Relaxed structures: P-421c Pd4Se(100) on Pm-3m LaAlO3(110)

2 cells of Pd4Se(100) on 3 of LaAlO3(110), with [010] along [1-10]; the film is strained by +1.6% and −0.3% in the plane and −0.5% along its normal. The learned potential PET-MAD placed the film on the substrate, for up to three pairs of terminations. DFT then relaxed up to 6 Å on each side of the interface, with the rest of the substrate held and the rest of the film rigid, and the same atoms of each slab alone.

The interface (21 Al, 21 La, 63 O, 40 Pd and 10 Se atoms), relaxed in r2SCAN+rVV10:
155
Lattice="0 5.3384 0 -11.3245 0 0 0 0 44.8" pbc="T T F"
O -9.436 4.324 6.641
O -5.662 4.324 6.641
O -1.887 4.324 6.641
O -7.549 2.528 7.541
O -3.774 2.528 7.541
O 0.001 2.528 7.541
La -7.549 5.275 7.605
La -3.774 5.275 7.605
La 0.001 5.275 7.605
Al -9.435 2.824 7.714
Al -5.661 2.824 7.714
Al -1.886 2.824 7.714
O -9.435 1.278 8.849
O -5.661 1.278 8.849
O -1.886 1.278 8.849
O -9.437 3.895 9.166
O -5.662 3.895 9.166
O -1.887 3.895 9.166
Al -9.436 0.003 10.324
O -7.549 0.019 10.325
Al -5.661 0.003 10.324
O -3.774 0.019 10.325
Al -1.886 0.003 10.324
O 0 0.019 10.325
La -7.551 2.647 10.35
La -3.777 2.647 10.35
La -0.002 2.647 10.35
O -9.436 1.38 11.618
O -5.662 1.38 11.618
O -1.887 1.38 11.618
O -9.435 4.064 11.733
O -5.66 4.064 11.733
O -1.885 4.064 11.733
La -7.55 0 13.001
La -3.775 0 13.001
La 0 0 13.001
Al -9.437 2.669 13.001
O -7.55 2.669 13.001
Al -5.662 2.669 13.001
O -3.775 2.669 13.001
Al -1.887 2.669 13.001
O 0 2.669 13.001
O -9.437 1.335 14.335
O -5.662 1.335 14.335
O -1.887 1.335 14.335
O -9.437 4.004 14.335
O -5.662 4.004 14.335
O -1.887 4.004 14.335
Al -9.437 0 15.67
O -7.55 0 15.67
Al -5.662 0 15.67
O -3.775 0 15.67
Al -1.887 0 15.67
O 0 0 15.67
La -7.55 2.669 15.67
La -3.775 2.669 15.67
La 0 2.669 15.67
O -9.437 1.335 17.004
O -5.662 1.335 17.004
O -1.887 1.335 17.004
O -9.437 4.004 17.004
O -5.662 4.004 17.004
O -1.887 4.004 17.004
La -7.55 0 18.339
La -3.775 0 18.339
La 0 0 18.339
Al -9.437 2.669 18.339
O -7.55 2.669 18.339
Al -5.662 2.669 18.339
O -3.775 2.669 18.339
Al -1.887 2.669 18.339
O 0 2.669 18.339
O -9.44 4.055 19.625
O -5.666 4.07 19.603
O -1.881 4.061 19.618
O -9.45 1.378 19.73
O -5.661 1.395 19.741
O -1.877 1.386 19.748
O -7.541 0.033 21.005
O -3.778 0.019 20.997
La -3.774 2.647 20.994
La -7.545 2.656 20.977
La -0.007 2.661 20.998
Al -9.433 5.335 21.023
Al -5.659 5.328 21.027
Al -1.897 5.321 21.038
O -0.008 0.006 21.054
O -9.399 3.918 22.212
O -5.657 3.86 22.168
O -1.933 3.866 22.204
O -9.426 1.235 22.488
O -5.634 1.211 22.538
O -1.926 1.212 22.544
O -11.316 2.591 23.578
Al -9.415 2.744 23.571
Al -1.862 2.737 23.643
Al -5.705 2.756 23.6
O -7.551 2.559 23.659
O -3.784 2.627 23.761
La -11.309 5.321 23.783
La -7.578 5.309 23.783
La -3.759 5.282 23.797
O -1.823 4.211 24.72
O -5.72 4.253 24.677
O -9.463 4.117 24.802
Pd -4.317 2.136 25.87
Pd -10.169 2.398 26.047
Pd -1.696 1.486 26.339
Pd -7.327 1.715 26.368
Pd -1.046 4.061 26.681
Pd -6.243 4.155 26.733
Pd -8.942 4.825 26.954
Pd -3.522 4.864 27.054
Se -10.969 0.731 27.552
Se -5.368 0.966 27.687
Pd -3.35 2.38 28.422
Pd -8.995 2.342 28.457
Pd -0.454 2.772 28.942
Pd -7.288 0.168 29.114
Pd -1.572 0.181 29.138
Pd -6.151 2.854 29.072
Pd -10.087 4.998 29.602
Pd -4.449 5.044 29.687
Se -2.447 3.568 30.325
Se -8.163 3.56 30.359
Pd -10.076 2.1 31.036
Pd -4.376 2.136 31.053
Pd -7.241 1.578 31.537
Pd -1.579 1.578 31.537
Pd -6.176 4.243 31.731
Pd -0.513 4.243 31.731
Pd -9.014 4.779 32.272
Pd -3.351 4.779 32.272
Se -10.961 0.881 32.942
Se -5.298 0.881 32.942
Pd -9.009 2.318 33.644
Pd -3.347 2.318 33.644
Pd -6.143 2.844 34.164
Pd -0.48 2.844 34.164
Pd -7.246 0.146 34.304
Pd -1.584 0.146 34.304
Pd -10.055 5.037 34.844
Pd -4.393 5.037 34.844
Se -8.089 3.509 35.587
Se -2.427 3.509 35.587
Pd -10.011 2.192 36.383
Pd -4.348 2.192 36.383
Pd -7.135 1.562 36.728
Pd -1.473 1.562 36.728
Pd -6.161 4.279 36.927
Pd -0.498 4.279 36.927
Pd -9.014 4.947 37.342
Pd -3.352 4.947 37.342
Se -10.955 0.837 38.176
Se -5.293 0.837 38.176

The strained slab of P-421c Pd4Se(100) alone (40 Pd and 10 Se atoms), relaxed in r2SCAN+rVV10:
50
Lattice="0 5.3384 0 -11.3245 0 0 0 0 25.6" pbc="T T F"
Pd -3.772 2.575 6.688
Pd -7.686 1.741 7.136
Pd -10.333 2.372 7.21
Pd -1.471 1.257 7.437
Pd -6.017 4.08 7.446
Pd -1.294 3.872 7.493
Se -10.692 0.021 7.65
Se -5.475 1.2 7.791
Pd -8.565 4.379 7.822
Pd -3.574 5.075 7.899
Pd -3.292 2.319 9.253
Pd -8.953 2.12 9.431
Pd -6.081 2.655 9.723
Pd -0.424 2.655 9.766
Pd -7.047 0.1 9.851
Pd -1.587 0.124 9.934
Pd -10.168 5.018 10.135
Pd -4.409 4.917 10.428
Se -2.423 3.542 11.091
Se -8.123 3.63 11.064
Pd -10.053 2.08 11.835
Pd -4.385 2.065 11.778
Pd -7.237 1.559 12.275
Pd -1.574 1.559 12.275
Pd -6.171 4.223 12.469
Pd -0.509 4.223 12.469
Pd -9.009 4.76 13.01
Pd -3.347 4.76 13.01
Se -10.956 0.862 13.68
Se -5.294 0.862 13.68
Pd -9.005 2.298 14.382
Pd -3.342 2.298 14.382
Pd -6.138 2.825 14.902
Pd -0.476 2.825 14.902
Pd -7.242 0.127 15.042
Pd -1.579 0.127 15.042
Pd -10.051 5.018 15.582
Pd -4.388 5.018 15.582
Se -8.085 3.489 16.325
Se -2.423 3.489 16.325
Pd -10.006 2.173 17.121
Pd -4.344 2.173 17.121
Pd -7.131 1.543 17.465
Pd -1.469 1.543 17.465
Pd -6.156 4.259 17.665
Pd -0.494 4.259 17.665
Pd -9.01 4.928 18.079
Pd -3.347 4.928 18.079
Se -10.951 0.818 18.914
Se -5.289 0.818 18.914

The interface (21 Al, 21 La, 63 O, 40 Pd and 10 Se atoms), relaxed in r2SCAN+rVV10:
155
Lattice="0 5.3384 0 -11.3245 0 0 0 0 44.8" pbc="T T F"
O -9.436 4.324 6.691
O -5.662 4.324 6.691
O -1.887 4.324 6.691
O -7.549 2.528 7.592
O -3.774 2.528 7.592
O 0.001 2.528 7.592
La -7.549 5.275 7.656
La -3.774 5.275 7.656
La 0.001 5.275 7.656
Al -9.435 2.824 7.765
Al -5.661 2.824 7.765
Al -1.886 2.824 7.765
O -9.435 1.278 8.9
O -5.661 1.278 8.9
O -1.886 1.278 8.9
O -9.437 3.895 9.217
O -5.662 3.895 9.217
O -1.887 3.895 9.217
Al -9.436 0.003 10.375
O -7.549 0.019 10.376
Al -5.661 0.003 10.375
O -3.774 0.019 10.376
Al -1.886 0.003 10.375
O 0 0.019 10.376
La -7.551 2.647 10.401
La -3.777 2.647 10.401
La -0.002 2.647 10.401
O -9.436 1.38 11.669
O -5.662 1.38 11.669
O -1.887 1.38 11.669
O -9.435 4.064 11.784
O -5.66 4.064 11.784
O -1.885 4.064 11.784
La -7.55 0 13.052
La -3.775 0 13.052
La 0 0 13.052
Al -9.437 2.669 13.052
O -7.55 2.669 13.052
Al -5.662 2.669 13.052
O -3.775 2.669 13.052
Al -1.887 2.669 13.052
O 0 2.669 13.052
O -9.437 1.335 14.386
O -5.662 1.335 14.386
O -1.887 1.335 14.386
O -9.437 4.004 14.386
O -5.662 4.004 14.386
O -1.887 4.004 14.386
Al -9.437 0 15.721
O -7.55 0 15.721
Al -5.662 0 15.721
O -3.775 0 15.721
Al -1.887 0 15.721
O 0 0 15.721
La -7.55 2.669 15.721
La -3.775 2.669 15.721
La 0 2.669 15.721
O -9.437 1.335 17.055
O -5.662 1.335 17.055
O -1.887 1.335 17.055
O -9.437 4.004 17.055
O -5.662 4.004 17.055
O -1.887 4.004 17.055
La -7.55 0 18.39
La -3.775 0 18.39
La 0 0 18.39
Al -9.437 2.669 18.39
O -7.55 2.669 18.39
Al -5.662 2.669 18.39
O -3.775 2.669 18.39
Al -1.887 2.669 18.39
O 0 2.669 18.39
O -9.435 4.055 19.672
O -5.664 4.073 19.651
O -1.885 4.075 19.65
O -9.442 1.376 19.779
O -5.654 1.393 19.799
O -1.887 1.397 19.812
La -7.56 2.648 21.04
La -3.776 2.647 21.046
O -7.547 0.04 21.066
O 0 0.016 21.08
La -11.309 2.651 21.051
Al -9.435 5.331 21.081
Al -5.663 5.325 21.076
O -3.773 5.337 21.077
Al -1.884 5.323 21.076
O -9.406 3.885 22.249
O -5.699 3.863 22.214
O -1.872 3.875 22.217
O -9.445 1.219 22.553
O -5.627 1.186 22.602
O -1.905 1.182 22.638
Al -5.671 2.745 23.621
O -3.765 2.659 23.649
Al -1.878 2.773 23.629
O -7.544 2.502 23.73
O -0.004 2.589 23.657
Al -9.43 2.735 23.654
La -3.759 5.216 23.831
La -7.556 5.303 23.835
La 0 5.275 23.846
O -1.827 4.138 24.841
O -9.421 4.207 24.765
O -5.72 4.166 24.766
Se -4.585 1.581 26.326
Se -9.864 1.69 26.265
Pd -0.69 2.942 26.663
Pd -6.262 3.357 26.719
Pd -9.051 3.966 26.887
Pd -3.484 3.543 27.34
Pd -2.538 0.918 27.51
Pd -7.875 1.075 27.478
Pd -11.075 0.386 27.868
Pd -5.326 0.289 28.136
Se -1.562 4.257 28.62
Se -7.43 4.25 28.689
Pd -10.961 2.82 29.248
Pd -5.416 2.809 29.303
Pd -8.178 2.303 29.934
Pd -2.486 2.334 29.9
Pd -9.328 4.996 30.02
Pd -3.531 4.966 30.083
Pd -6.445 0.139 30.61
Pd -0.754 0.189 30.556
Se -4.479 1.61 31.249
Se -10.159 1.634 31.284
Pd -6.415 3.061 31.923
Pd -0.752 3.061 31.923
Pd -9.241 3.602 32.461
Pd -3.578 3.602 32.461
Pd -8.175 0.938 32.656
Pd -2.513 0.938 32.656
Pd -11.013 0.401 33.197
Pd -5.351 0.401 33.197
Se -7.298 4.273 33.851
Se -1.636 4.273 33.851
Pd -10.98 2.839 34.589
Pd -5.318 2.839 34.589
Pd -8.145 2.352 35.089
Pd -2.482 2.352 35.089
Pd -9.243 5.097 35.203
Pd -3.581 5.097 35.203
Pd -6.369 0.124 35.731
Pd -0.706 0.124 35.731
Se -10.129 1.707 36.667
Se -4.467 1.707 36.667
Pd -6.393 3.085 37.261
Pd -0.73 3.085 37.261
Pd -9.041 3.695 37.513
Pd -3.379 3.695 37.513
Pd -8.069 0.876 37.687
Pd -2.406 0.876 37.687
Pd -11.091 0.174 38.225
Pd -5.428 0.174 38.225

The strained slab of P-421c Pd4Se(100) alone (40 Pd and 10 Se atoms), relaxed in r2SCAN+rVV10:
50
Lattice="0 5.3384 0 -11.3245 0 0 0 0 25.6" pbc="T T F"
Se -10.147 1.542 6.74
Se -4.484 1.542 6.74
Pd -6.447 2.752 7.531
Pd -0.786 2.752 7.532
Pd -9.329 3.468 7.991
Pd -3.667 3.468 7.991
Pd -8.331 0.857 8.217
Pd -2.669 0.857 8.217
Pd -11.089 0.266 8.585
Pd -5.427 0.266 8.584
Se -7.343 4.213 9.264
Se -1.681 4.214 9.264
Pd -11.047 2.718 10.053
Pd -5.385 2.717 10.053
Pd -8.168 2.232 10.59
Pd -2.505 2.231 10.591
Pd -9.296 4.874 10.711
Pd -3.634 4.874 10.71
Pd -6.441 0.06 11.241
Pd -0.778 0.06 11.241
Se -10.144 1.511 11.955
Se -4.482 1.511 11.955
Pd -6.424 2.961 12.599
Pd -0.762 2.961 12.599
Pd -9.25 3.502 13.137
Pd -3.588 3.502 13.137
Pd -8.185 0.838 13.331
Pd -2.523 0.838 13.331
Pd -11.023 0.301 13.873
Pd -5.36 0.301 13.873
Se -7.308 4.173 14.527
Se -1.646 4.173 14.527
Pd -10.99 2.74 15.264
Pd -5.327 2.74 15.264
Pd -8.154 2.252 15.764
Pd -2.492 2.252 15.764
Pd -9.253 4.997 15.879
Pd -3.591 4.997 15.879
Pd -6.378 0.024 16.407
Pd -0.716 0.024 16.407
Se -10.139 1.607 17.342
Se -4.477 1.607 17.342
Pd -6.402 2.985 17.936
Pd -0.74 2.985 17.936
Pd -9.051 3.595 18.189
Pd -3.389 3.595 18.189
Pd -8.078 0.776 18.362
Pd -2.416 0.776 18.362
Pd -11.1 0.074 18.901
Pd -5.438 0.074 18.901
